Relaxed structures: R-3m Sb2Te2Se(0001) on P-3m1 Ge2Sb2Te5(0001)

1 cell of Sb2Te2Se(0001) on 1 of Ge2Sb2Te5(0001), with [11-20] along [11-20]; the film is strained by +1.1% and +1.1% in the plane and −0.9% along its normal. The learned potential PET-MAD placed the film on the substrate, for up to three pairs of terminations. DFT then relaxed up to 6 Å on each side of the interface, with the rest of the substrate held and the rest of the film rigid, and the same atoms of each slab alone.

The interface (4 Ge, 10 Sb, 3 Se and 16 Te atoms), relaxed in r2SCAN+rVV10:
33
Lattice="4.2433 0 0 -2.1216 3.6748 0 0 0 76.8" pbc="T T F"
Te 2.125 1.227 7.537
Sb 0.006 0.004 9.243
Te 0.002 2.452 11.258
Ge 2.122 1.225 12.918
Te 0 0 14.637
Ge 0 2.45 16.356
Te 2.122 1.225 18.015
Sb 0 0 20.044
Te 0 2.45 21.747
Te 2.122 1.225 24.857
Sb 0 0 26.56
Te 0 2.45 28.589
Ge 2.122 1.225 30.248
Te 0 0 31.967
Ge 0 2.45 33.686
Te 2.141 1.217 35.366
Sb 4.227 0.012 37.376
Te 0.019 2.444 39.09
Te 2.138 1.233 42.157
Sb 0.028 0.002 43.878
Se 0.022 2.454 45.645
Sb 2.147 1.228 47.409
Te 0.025 0.003 49.125
Te 0.026 2.454 52.214
Sb 2.147 1.229 53.931
Se 0.026 0.004 55.696
Sb 0.025 2.453 57.462
Te 2.147 1.228 59.178
Te 0.026 0.004 62.266
Sb 0.026 2.454 63.984
Se 2.154 1.231 65.757
Sb 0.029 0.005 67.534
Te 0.031 2.453 69.238

The strained slab of R-3m Sb2Te2Se(0001) alone (6 Sb, 3 Se and 6 Te atoms), relaxed in r2SCAN+rVV10:
15
Lattice="4.2433 0 0 -2.1216 3.6748 0 0 0 40.32" pbc="T T F"
Te 2.134 1.242 6.625
Sb 0.032 0.006 8.339
Se 0.013 2.467 10.105
Sb 2.143 1.234 11.875
Te 0.022 0.009 13.591
Te 0.022 2.459 16.68
Sb 2.144 1.234 18.397
Se 0.022 0.009 20.161
Sb 0.022 2.459 21.927
Te 2.143 1.234 23.643
Te 0.022 0.01 26.732
Sb 0.022 2.459 28.449
Se 2.15 1.237 30.222
Sb 0.025 0.011 32
Te 0.027 2.458 33.704
